Relaxed structures: amorphous SiO2/HfO2 with an oxide layer of 50% Dy and 50% Zr

Each slab has the added oxide between SiO2 below and HfO2 above. Learned potentials melted, quenched and relaxed it. DFT then relaxed only its middle, for up to 12 steps.

A slab (Dy4Hf24O110Si24Zr4), relaxed in r2SCAN:
166
Lattice="10.5 0 0 0 10.5 0 0 0 29" pbc="T T F"
O 4.412 6.795 5.138
O 7.144 5.593 5.239
O 6.762 8.245 5.277
O 9.366 8.758 5.286
O 7.743 0.365 5.472
O 1.712 7.989 5.468
O 9.973 4.476 5.72
O 1.966 5.513 5.674
Si 6.051 6.814 5.653
Si 2.872 6.86 5.858
Si 7.913 9.271 5.866
O 7.751 3.126 6.017
Si 8.308 4.665 6.043
O 5.55 1.588 6.147
Si 0.274 8.526 6.106
Si 7.18 1.645 6.347
Si 0.908 4.649 6.58
O 0.64 10.018 6.597
O 3.124 0.401 6.698
O 1.903 3.441 7.103
Si 4.538 0.977 7.265
O 5.881 6.712 7.265
O 10.245 7.582 7.305
O 8.402 5.485 7.44
O 3.268 7.054 7.436
O 7.734 9.245 7.515
Si 1.796 0.036 7.568
O 4.245 4.676 7.64
O 7.498 1.3 7.925
O 0.429 5.288 8.012
Si 4.544 6.226 8.023
Si 3.195 3.532 8.114
Si 9.655 6.299 8.09
O 5.365 10.351 8.116
O 4.045 2.17 8.223
O 1.057 1.199 8.463
Si 6.973 10.341 8.474
O 2.264 9.379 8.614
O 2.336 3.511 9.494
O 9.143 6.665 9.546
O 4.79 6.316 9.599
Si 1.532 2.094 9.786
Si 2.711 9.092 10.148
O 6.909 10.106 10.085
O 2.666 7.507 10.414
O 4.277 9.454 10.537
O 2.757 1.296 10.579
O 0.295 2.297 10.749
Si 3.885 6.58 10.917
Si 9.184 7.002 11.104
Si 5.64 10.085 11.148
O 1.616 9.663 11.193
O 9.852 8.445 11.283
O 3.103 5.27 11.418
O 5.191 1.096 11.604
O 10.281 6 11.799
O 7.769 6.928 11.822
Si 3.641 1.499 11.901
O 4.85 7.068 12.095
Si 0.479 9.126 12.202
O 3.602 2.987 12.469
O 6.22 9.465 12.554
Si 2.973 4.423 12.75
Dy 10.325 1.868 12.752
O 10.247 10.287 13.011
O 3.016 0.623 13.139
O 9.34 3.91 13.116
O 1.355 4.222 13.098
Si 10.454 5.085 13.065
Zr 6.411 7.396 13.273
O 1.185 8.105 13.304
O 8.487 1.803 14.028
O 3.72 5.056 13.997
Dy 7.216 0.16 14.244
O 5.975 2.634 14.333
O 7.591 5.797 14.276
Zr 7.676 3.717 14.401
Si 2.392 0.838 14.623
O 1.14 1.898 14.617
O 10.382 5.676 14.592
O 7.828 8.531 14.592
Si 1.427 8.377 14.887
O 5.332 7.211 14.986
O 1.919 9.901 15.158
Zr 8.94 7.046 15.352
O 2.533 7.45 15.649
O 3.472 1.405 15.68
Dy 0.503 3.682 15.709
Hf 4.038 5.974 15.693
O 0.065 8.164 15.742
Zr 5.128 2.458 16.109
O 6.543 0.902 16.226
O 2.365 4.458 16.232
O 8.461 3.853 16.252
O 5.574 4.489 16.322
O 8.446 6.58 17.252
Hf 7.205 4.663 17.779
O 3.553 6.159 17.809
O 3.596 2.722 17.945
O 0.85 2.838 17.858
Dy 2.13 8.071 17.909
O 8.558 9.667 17.944
O 3.403 9.953 17.939
O 6.335 2.708 18.006
O 0.861 6.085 17.972
O 0.856 10.012 17.992
Hf 7.215 0.734 18.14
O 6.147 6.377 18.082
O 6.039 9.572 18.096
Hf 2.288 4.558 18.241
Hf 2.287 1.037 18.349
Hf 7.355 8.019 18.395
O 8.92 4.484 19.056
O 8.9 1.303 19.195
Hf 10.049 9.78 19.398
Hf 10.116 2.839 19.51
Hf 10.111 6.246 19.48
Hf 4.749 6.279 19.543
Hf 4.877 2.806 19.564
O 3.606 7.975 19.645
Hf 4.636 9.718 19.553
O 8.852 7.854 19.683
O 3.651 4.512 19.788
O 6.155 0.973 19.92
O 3.6 1.062 19.879
O 6.198 4.504 19.871
O 0.822 8.042 19.864
O 0.896 1.103 19.96
O 0.902 4.508 19.987
O 6.137 7.994 20.053
O 5.003 2.773 21.637
O 10.257 2.771 21.613
O 5.002 6.272 21.635
O 10.256 6.27 21.612
O 5.002 9.771 21.636
O 10.256 9.771 21.613
O 2.285 2.764 21.822
O 7.53 2.774 21.82
O 2.284 6.266 21.819
O 7.529 6.271 21.821
O 2.285 9.767 21.822
O 7.527 9.772 21.823
Hf 1.171 1.016 22.1
Hf 6.415 1.023 22.117
Hf 1.171 4.516 22.098
Hf 6.415 4.521 22.118
Hf 1.17 8.017 22.098
Hf 6.415 8.02 22.118
Hf 3.75 2.765 23.219
Hf 9.007 2.771 23.2
Hf 3.749 6.266 23.217
Hf 9.007 6.27 23.2
Hf 3.751 9.765 23.219
Hf 9.006 9.77 23.2
O 2.602 1.015 23.64
O 5.045 1.02 23.592
O 7.859 1.024 23.635
O 10.298 1.02 23.568
O 2.603 4.516 23.635
O 5.046 4.519 23.594
O 7.861 4.523 23.636
O 10.301 4.517 23.568
O 2.602 8.015 23.636
O 5.046 8.017 23.593
O 7.861 8.02 23.634
O 10.3 8.021 23.567

A slab (Dy4Hf24O110Si24Zr4), relaxed in r2SCAN:
166
Lattice="10.5 0 0 0 10.5 0 0 0 29" pbc="T T F"
O 4.008 6.889 5.152
O 0.987 2.714 5.29
O 1.86 5.415 5.278
O 1.375 8.033 5.335
O 0.278 0.039 5.482
O 5.607 4.732 5.522
O 6.736 7.254 5.536
Si 2.464 6.873 5.748
O 9.162 8.438 5.69
Si 5.41 6.345 5.846
O 5.872 1.86 5.873
Si 0.933 4.253 5.911
O 9.908 4.815 6.017
Si 0.179 8.973 5.989
Si 1.073 1.298 6.141
O 6.916 9.828 6.135
Si 6.163 3.413 6.339
Si 7.649 8.38 6.327
O 2.594 0.757 6.362
O 7.766 3.491 6.358
Si 6.219 0.589 6.87
Si 8.824 4.387 7.157
O 1.383 4.031 7.441
O 5.21 6.527 7.444
O 2.664 7.051 7.368
O 4.829 0.07 7.566
O 0.377 8.959 7.587
O 0.527 1.597 7.671
Si 3.307 0.58 7.817
O 5.564 3.476 7.84
O 8.032 5.595 7.837
O 7.77 8.082 7.938
O 7.292 1.156 7.982
Si 3.836 6.4 8.295
O 3.392 2.081 8.44
Si 0.557 3.048 8.419
O 9.531 3.603 8.398
O 3.46 4.846 8.418
Si 4.21 3.451 8.704
O 2.446 10.055 8.78
Si 8.059 6.807 8.868
Si 1.042 9.272 9.023
Si 6.776 0.508 9.546
O 9.479 6.796 9.598
O 4.284 7.362 9.555
O 1.356 7.842 9.785
O 6.235 9.378 9.773
O 1.187 3.117 9.872
O 6.882 6.798 9.978
O 0.103 10.102 9.974
O 4.642 3.706 10.247
Si 5.702 7.878 10.205
O 5.538 1.22 10.319
O 8.033 0.836 10.489
Si 0.249 6.971 10.571
O 0.873 5.553 10.988
Si 1.198 3.982 11.244
Dy 9.418 10.139 11.678
Si 4.19 4.112 11.766
O 5.401 8.032 11.828
O 2.617 3.748 11.947
O 4.191 5.753 11.882
O 10.175 7.839 11.851
Dy 4.575 10.354 11.938
Dy 6.955 2.374 11.954
O 0.136 3.295 12.201
O 7.919 4.185 12.583
O 5.103 3.219 12.709
Si 4.288 7.107 12.776
O 3.166 8.33 12.75
O 6.354 0.307 12.877
O 0.661 0.225 13.009
O 8.694 1.29 13.176
Si 9.766 7.715 13.489
O 3.446 0.489 13.638
O 8.634 8.911 13.562
Zr 10.496 2.073 13.712
O 9.313 6.202 13.718
Si 8.501 4.785 13.925
Hf 1.997 9.55 13.946
O 4.555 6.665 14.282
O 0.57 8.126 14.309
Zr 7.509 0.092 14.477
O 9.511 3.695 14.678
O 7.457 5.11 15.109
O 5.947 0.977 15.501
O 0.801 2.069 15.543
O 3.8 3.88 15.617
Dy 3.885 1.732 15.722
O 2.128 10.083 15.819
O 8.488 1.374 15.853
Zr 4.337 5.646 16.102
O 7.382 9.522 16.288
O 6.131 7.123 16.441
Hf 9.688 2.791 16.6
O 2.788 6.831 16.679
Hf 7.627 5.728 16.953
Si 6.699 8.404 17.224
O 6.007 4.739 17.32
O 9.422 4.733 17.322
Zr 6.942 0.965 17.377
Hf 1.431 0.055 17.549
O 2.88 1.331 17.816
O 5.315 1.866 17.89
O 0.118 8.778 17.888
O 0.048 1.507 17.995
O 7.983 7.723 18.028
Hf 1.618 7.341 18.12
O 5.565 9.09 18.11
O 8.159 2.467 18.177
O 3.911 5.111 18.47
O 2.613 9.19 18.484
O 1.055 5.393 18.641
O 8.033 10.441 18.991
O 7.702 5.379 19.116
Hf 5.74 5.052 19.32
Hf 9.633 5.113 19.402
Hf 9.254 8.786 19.383
Hf 4.024 1.797 19.462
Hf 9.293 1.52 19.57
Hf 4.196 8.6 19.581
O 2.67 7.097 19.804
O 2.536 3.044 19.946
Hf 2.578 4.958 19.875
O 10.124 7.011 20.017
O 5.327 3.309 20.14
O 10.154 3.35 20.103
O 5.345 6.915 20.077
O 10.409 10.352 20.078
O 4.727 10.471 20.129
O 3.866 1.636 21.722
O 9.117 1.64 21.711
O 3.866 5.136 21.722
O 9.12 5.142 21.708
O 3.862 8.643 21.723
O 9.116 8.65 21.708
O 1.148 1.641 21.914
O 6.394 1.638 21.916
O 1.149 5.138 21.91
O 6.394 5.141 21.909
O 1.146 8.642 21.915
O 6.392 8.641 21.91
Hf 0.034 3.388 22.193
Hf 5.281 3.389 22.203
Hf 0.036 6.89 22.192
Hf 5.28 6.89 22.203
Hf 0.032 10.392 22.196
Hf 5.278 10.389 22.206
Hf 2.618 1.637 23.308
Hf 7.872 1.639 23.299
Hf 2.617 5.135 23.306
Hf 7.871 5.141 23.293
Hf 2.616 8.639 23.309
Hf 7.869 8.641 23.295
O 1.47 3.39 23.73
O 3.914 3.385 23.679
O 6.725 3.393 23.724
O 9.165 3.391 23.664
O 1.473 6.887 23.724
O 3.915 6.888 23.679
O 6.726 6.891 23.723
O 9.167 6.893 23.661
O 1.47 10.39 23.73
O 3.914 10.388 23.684
O 6.724 10.387 23.728
O 9.165 10.392 23.671

A slab (Dy4Hf24O110Si24Zr4), relaxed in r2SCAN:
166
Lattice="10.5 0 0 0 10.5 0 0 0 29" pbc="T T F"
O 7.545 0.778 5.078
O 10.329 0.141 5.194
O 1.851 8.677 5.306
O 4.796 1.503 5.421
O 2.401 5.958 5.523
O 2.276 0.732 5.572
O 6.737 3.185 5.59
Si 8.825 0.057 5.806
Si 6.364 1.635 5.835
O 4.416 7.71 5.807
O 8.548 8.969 5.801
Si 1.202 10.078 5.899
O 6.147 5.694 6.001
Si 2.773 7.508 5.959
O 2.776 3.269 6.082
Si 3.366 1.736 6.188
O 0.393 4.509 6.537
Si 2.027 4.667 6.491
Si 6.69 4.343 6.702
O 9.346 6.672 6.742
Si 5.548 6.995 6.763
Si 8.456 7.984 7.067
O 8.212 4.478 7.245
O 8.913 0.657 7.338
O 6.854 7.806 7.275
O 6.475 1.238 7.417
Si 9.656 5.201 7.353
O 0.888 9.844 7.489
O 2.497 7.604 7.558
O 3.584 1.217 7.704
O 5.593 3.934 7.844
O 2.55 5.073 7.979
O 4.798 6.534 8.123
Si 7.773 1.135 8.4
O 9.142 8.653 8.371
Si 3.217 6.475 8.469
Si 0.05 9.358 8.792
O 10.115 5.268 8.9
O 8.357 2.477 9.117
Si 3.81 1.286 9.266
Si 5.392 3.719 9.434
O 5.196 2.117 9.537
O 0.575 7.913 9.55
O 7.411 0.145 9.63
O 10.495 0.009 9.882
O 2.65 2.188 10.005
O 3.146 6.814 9.999
O 6.734 4.23 10.118
Si 10.49 6.46 10.078
O 3.984 10.443 10.135
Si 7.915 3.195 10.504
O 4.203 4.201 10.512
O 9.09 6.762 10.918
Si 7.318 0.45 11.229
O 0.903 5.733 11.22
Si 3.35 2.931 11.28
O 8.866 4.207 11.326
Si 10.253 0.42 11.428
O 10.295 1.999 11.524
O 7.347 2.054 11.495
Si 4.402 0.186 11.72
Dy 3.023 5.92 11.787
O 5.994 10.324 11.873
O 8.695 10.382 11.913
Si 8.502 5.706 11.989
O 4.21 1.801 12.051
O 6.946 6.06 12.207
O 2.446 3.78 12.281
O 0.541 10.139 12.579
Dy 0.264 3.683 12.695
O 3.531 9.849 12.719
O 4.566 7.076 13.021
O 9.245 5.41 13.408
Si 5.902 6.256 13.447
O 5.362 4.802 13.895
Zr 9.696 9.94 14.118
Dy 3.715 8.64 14.371
O 0.522 2.5 14.483
O 6.782 7.079 14.583
O 1.812 7.859 14.801
O 7.931 10.32 14.869
O 9.328 8.141 15.052
Dy 8.414 5.646 15.477
O 3.353 2.696 15.553
O 5.472 9.289 15.627
O 0.349 10.333 15.627
Zr 1.748 1.592 15.713
Zr 4.681 4.169 15.729
Hf 7.423 8.655 15.834
O 3.229 10.421 15.932
O 3.496 5.614 16.148
Hf 0.627 8.033 16.242
O 6.618 4.764 16.317
O 10.288 6.13 16.368
Si 4.699 10.404 16.575
O 5.588 1.247 16.799
O 7.768 7.123 17.214
O 1.083 1.767 17.615
O 8.286 9.617 17.748
O 0.904 9.382 17.844
O 1.589 7.011 17.86
O 8.477 1.71 17.983
O 4.806 4.235 17.965
O 8.601 4.63 18.034
O 4.939 6.886 18.03
O 5.001 9.731 18.05
O 1.523 4.396 18.089
Hf 3.21 5.721 18.193
Hf 6.578 5.654 18.184
Hf 10.139 0.487 18.269
Zr 6.789 0.576 18.33
Hf 10.409 5.592 18.303
O 3.235 1.924 19.405
O 10.034 7.209 19.436
Hf 1.519 2.928 19.486
Hf 8.488 3.166 19.494
Hf 4.835 8.31 19.537
Hf 8.346 8.344 19.499
Hf 1.524 8.409 19.52
O 6.551 2.018 19.632
Hf 4.773 3.076 19.61
O 3.158 7.125 19.75
O 6.751 7.204 19.7
O 10.238 1.899 19.754
O 6.711 4.485 19.91
O 10.196 4.399 20.006
O 3.204 4.458 20.004
O 3.114 9.591 19.987
O 6.743 9.761 19.96
O 10.067 9.76 19.955
O 1.414 3.301 21.635
O 4.916 3.301 21.632
O 8.418 3.303 21.63
O 1.407 8.552 21.628
O 4.917 8.551 21.628
O 8.427 8.553 21.628
O 1.415 0.58 21.822
O 4.916 0.576 21.823
O 8.418 0.579 21.819
O 1.413 5.827 21.824
O 4.914 5.826 21.824
O 8.415 5.829 21.819
Hf 3.162 4.712 22.117
Hf 6.665 4.713 22.114
Hf 10.163 4.71 22.115
Hf 3.163 9.965 22.111
Hf 6.668 9.964 22.109
Hf 10.166 9.96 22.113
Hf 1.415 2.046 23.217
Hf 4.916 2.048 23.214
Hf 8.418 2.046 23.213
Hf 1.412 7.299 23.212
Hf 4.915 7.298 23.211
Hf 8.417 7.298 23.21
O 3.165 0.899 23.638
O 6.667 0.899 23.637
O 10.165 0.895 23.64
O 3.165 3.341 23.59
O 6.667 3.34 23.585
O 10.161 3.338 23.589
O 10.162 6.147 23.64
O 3.163 6.152 23.639
O 6.665 6.151 23.638
O 3.161 8.592 23.579
O 6.668 8.591 23.579
O 10.166 8.59 23.59

A slab (Dy4Hf24O110Si24Zr4), relaxed in r2SCAN:
166
Lattice="10.5 0 0 0 10.5 0 0 0 29" pbc="T T F"
O 3.939 5.173 5.248
O 6.318 6.711 5.225
O 8.316 8.392 5.403
O 9.181 1.003 5.545
O 1.421 1.264 5.479
O 1.202 4.577 5.543
O 3.978 0.631 5.679
O 8.992 4.563 5.741
O 5.67 9.144 5.711
O 0.269 9.429 5.679
O 10.44 6.802 5.751
O 6.534 1.057 5.904
Si 5.37 5.598 5.916
Si 6.825 8.054 5.986
Si 0.126 0.5 6.062
O 6.305 4.277 6.073
Si 2.709 4.539 6.135
Si 9.786 8.22 6.109
Si 10.389 5.257 6.224
Si 2.78 1.459 6.348
Si 5.329 0.082 6.354
O 3.137 3.019 6.433
Si 7.97 1.132 6.626
Si 7.769 4.099 6.731
O 8.038 2.604 7.261
O 4.993 6.322 7.317
O 2.613 5.385 7.519
O 7.034 8.044 7.615
O 0.086 0.824 7.674
O 9.595 8.329 7.725
O 8.042 10.459 7.738
O 2.591 0.856 7.849
O 10.423 5.112 7.858
O 5.168 0.045 7.977
O 7.86 4.992 8.081
Si 8.206 8.943 8.304
Si 3.793 6.082 8.36
Si 1.27 0.757 8.775
Si 9.235 4.966 8.95
O 3.483 7.506 9.088
Si 4.874 0.713 9.389
O 4.579 2.296 9.414
O 4.389 5.002 9.455
O 1.162 2.155 9.567
O 9.383 3.518 9.693
O 1.143 10.012 9.798
O 7.909 8.947 9.911
O 3.745 10.208 9.97
O 9.218 6.106 10.071
O 6.206 0.432 10.269
Si 4.329 3.637 10.307
Si 3.814 8.594 10.259
Si 10.423 2.598 10.504
O 5.369 8.393 10.75
Si 6.62 9.45 10.803
O 9.765 1.225 11.029
O 2.883 3.53 10.961
O 1.531 5.84 11.386
O 2.638 8.494 11.37
Si 1.406 9.603 11.374
O 5.358 3.606 11.584
O 0.476 3.464 11.773
Dy 10.215 6.746 11.771
Si 1.84 4.361 11.851
O 0.102 8.889 12.003
O 1.887 0.335 12.331
O 7.428 2.301 12.316
O 7.055 9.731 12.329
Zr 8.714 0.713 12.604
Si 5.844 2.507 12.675
O 4.839 1.277 12.944
O 2.469 4.348 13.352
O 9.797 5.411 13.685
Zr 3.019 0.798 13.876
O 9.454 2.255 13.876
Hf 8.171 3.922 13.954
O 8.728 9.95 14.073
O 6.205 3.092 14.182
O 7.061 5.583 14.358
Dy 6.399 9.508 14.616
O 3.803 9.682 14.713
O 1.699 6.529 14.823
Si 0.184 5.851 15.039
O 3.474 2.574 15.065
O 1.361 0.909 15.187
Zr 2.793 4.609 15.221
O 5.211 7.368 15.234
Si 5.978 5.94 15.512
Dy 10.081 9.172 15.544
O 4.861 4.721 15.633
O 0.701 4.374 15.672
Zr 10.366 2.151 15.754
O 9.771 6.955 15.798
O 8.474 3.588 15.884
O 6.384 0.781 16.008
Hf 5.313 2.511 16.02
Hf 3.246 8.032 16.019
O 7.669 8.818 16.197
O 9.346 0.592 16.37
O 1.607 9.008 16.515
O 6.79 5.932 16.954
O 3.172 6.15 17.026
Dy 2.346 0.427 17.448
O 3.998 1.846 17.451
O 4.047 9.128 17.474
O 0.798 2.186 17.596
Hf 8.162 7.382 17.596
Hf 7.815 0.005 17.704
O 9.533 8.96 17.734
O 6.081 3.262 17.813
Hf 7.966 3.931 17.788
O 9.147 5.564 17.821
O 8.489 2.047 18.103
O 6.868 8.581 18.605
O 6.229 0.55 18.884
O 1.478 4.557 18.913
Hf 3.073 5.728 18.971
O 1.075 0.158 19.188
Hf 10.198 1.824 19.222
Hf 4.911 2.11 19.199
O 1.305 7.179 19.21
Hf 5.053 9.19 19.211
Hf 10.424 5.605 19.333
Hf 0.184 8.881 19.345
O 9.059 0.167 19.655
O 3.828 0.371 19.706
O 9.233 3.812 19.678
O 3.957 3.923 19.67
O 3.999 7.416 19.714
O 9.163 7.357 19.693
O 5.105 2.082 21.367
O 10.354 2.081 21.365
O 5.105 5.586 21.366
O 10.355 5.59 21.363
O 5.105 9.087 21.366
O 10.356 9.088 21.364
O 2.577 2.091 21.56
O 7.827 2.092 21.56
O 2.578 5.59 21.561
O 7.826 5.591 21.559
O 2.577 9.09 21.559
O 7.829 9.089 21.56
Hf 3.693 0.34 21.849
Hf 8.943 0.341 21.848
Hf 8.94 3.842 21.849
Hf 3.692 7.341 21.85
Hf 8.943 7.34 21.848
Hf 3.692 3.841 21.853
Hf 1.107 2.087 22.949
Hf 1.106 5.589 22.949
Hf 1.107 9.089 22.949
Hf 6.357 2.088 22.951
Hf 6.357 5.589 22.951
Hf 6.359 9.088 22.95
O 5.065 0.341 23.322
O 10.313 0.34 23.321
O 5.064 3.839 23.324
O 10.314 3.841 23.319
O 5.064 7.343 23.323
O 10.313 7.342 23.321
O 2.254 0.339 23.373
O 7.505 0.339 23.373
O 2.255 3.839 23.377
O 7.505 3.841 23.376
O 2.255 7.339 23.374
O 7.506 7.338 23.375

A slab (Dy4Hf24O110Si24Zr4), relaxed in r2SCAN:
166
Lattice="10.5 0 0 0 10.5 0 0 0 29" pbc="T T F"
O 1.486 5.811 5.023
O 1.448 0.438 5.317
O 2.027 2.975 5.279
O 0.643 8.482 5.38
O 9.312 0.175 5.698
O 3.98 1.221 5.694
Si 1.259 4.335 5.737
O 10.128 4.132 5.776
O 6.756 0.891 5.86
Si 1.515 7.2 5.932
O 5.111 9.277 5.941
Si 0.287 9.986 5.939
Si 2.407 1.551 6.013
O 3.102 7.544 6.146
Si 5.26 0.381 6.265
Si 8.188 0.898 6.672
Si 4.492 8.036 6.824
O 8.543 2.497 6.999
Si 9.067 4.085 7.031
O 7.865 5.227 6.953
O 5.612 6.841 7.02
O 1.867 4.511 7.24
O 0.76 6.857 7.338
O 2.063 1.444 7.643
O 0.387 9.993 7.562
Si 6.961 6.324 7.818
O 5.217 0.581 7.866
O 8.077 10.421 8.017
Si 0.943 5.465 8.16
O 10.018 4.666 8.282
O 7.754 7.709 8.251
O 4.125 8.691 8.281
Si 0.948 0.635 8.563
Si 7.729 9.158 9
Si 4.861 9.972 8.974
O 6.443 5.381 9.051
O 0.222 1.833 9.413
O 1.57 5.735 9.571
O 6.239 9.396 9.602
O 1.464 10.202 9.808
O 4.2 0.518 10.05
O 4.857 3.31 10.024
O 4.091 5.815 10.027
Si 5.387 4.868 10.168
O 8.737 8.961 10.236
O 2.514 7.96 10.536
Si 2.69 6.376 10.56
Si 4.055 2.016 10.682
O 2.461 2.291 10.847
Si 0.82 2.241 10.903
Si 1.768 9.3 11.124
O 0.37 3.731 11.327
O 9.897 6.155 11.537
O 6.171 5.153 11.604
O 2.112 5.733 11.941
Zr 9.182 7.969 11.88
O 0.151 1.232 11.999
Si 0.584 5.161 12.01
O 0.486 8.768 12.029
O 4.83 1.965 12.138
O 2.692 9.952 12.223
O 4.593 7.146 12.324
Si 5.965 6.452 12.642
O 7.186 7.634 12.682
O 5.305 9.761 12.743
O 8.447 2.378 12.967
Si 9.457 1.161 13.124
O 8.784 10.056 13.094
Si 5.024 0.775 13.204
Dy 3.548 8.537 13.608
O 0.495 5.078 13.669
Hf 6.915 9.419 14.023
O 6.391 0.961 14.078
Dy 7.002 3.445 14.081
O 6.084 5.661 14.095
O 9.527 7.33 14.119
O 3.752 0.773 14.223
O 10.111 1.128 14.642
O 2.363 3.131 14.617
O 3.38 6.368 14.608
Si 9.902 5.849 14.687
Dy 10.387 9.354 14.812
O 8.816 4.683 14.963
O 5.46 8.308 14.957
Si 3.379 2.019 15.187
O 4.777 2.877 15.425
Zr 2.123 5.011 15.368
O 2.02 9.086 15.372
Zr 5.114 6.496 15.788
O 8.029 9.504 15.771
O 0.449 6.018 15.934
O 7.527 2.558 16.021
Dy 9.64 2.822 16.286
O 2.81 1.252 16.544
O 6.315 4.998 16.685
O 3.299 5.757 16.931
O 10.469 9.538 16.97
Hf 5.934 2.929 17.107
O 1.322 3.555 17.088
Hf 2.038 9.597 17.28
O 6.163 7.372 17.485
Hf 8.522 9.633 17.651
O 5.265 1.232 17.921
O 9.131 4.403 17.919
O 9.197 1.064 17.982
O 3.678 8.272 17.955
O 4.094 3.738 18.086
Hf 2.509 2.464 18.226
Zr 7.542 5.776 18.166
O 8.782 7.599 18.159
Hf 2.551 6.598 18.514
O 1.287 8.191 18.633
O 1.637 0.553 18.696
O 6.67 3.692 18.92
O 6.687 9.602 19.129
Hf 5.362 7.992 19.22
O 0.936 5.853 19.436
Hf 10.362 1.009 19.639
Hf 10.174 4.248 19.61
Hf 10.155 7.599 19.63
Hf 5.381 0.604 19.745
O 1.099 2.781 19.662
Hf 5.041 4.358 19.737
O 6.26 6.158 19.69
O 3.79 6.128 19.996
O 9.519 9.577 19.959
O 4.189 9.616 20.111
O 4.119 2.421 20.185
O 9.129 2.551 20.227
O 8.993 5.942 20.164
O 5.128 0.796 21.802
O 10.375 0.805 21.79
O 5.132 4.298 21.799
O 10.377 4.303 21.793
O 5.132 7.79 21.805
O 10.38 7.799 21.794
O 2.601 0.791 21.986
O 7.848 0.806 21.994
O 2.602 4.29 21.988
O 7.85 4.308 21.998
O 2.606 7.789 21.993
O 7.85 7.802 21.997
Hf 3.718 2.542 22.279
Hf 8.963 2.555 22.278
Hf 3.72 6.039 22.283
Hf 8.965 6.054 22.283
Hf 3.718 9.542 22.284
Hf 8.963 9.555 22.277
Hf 1.128 0.793 23.374
Hf 6.379 0.8 23.387
Hf 1.129 4.291 23.377
Hf 6.379 4.301 23.389
Hf 1.13 7.791 23.378
Hf 6.381 7.798 23.392
O 10.336 2.55 23.75
O 10.332 9.554 23.748
O 2.277 2.539 23.8
O 5.085 2.55 23.756
O 7.528 2.552 23.809
O 2.275 6.038 23.802
O 5.082 6.042 23.765
O 10.334 6.049 23.756
O 7.527 6.054 23.815
O 2.273 9.541 23.801
O 5.082 9.548 23.763
O 7.525 9.552 23.806
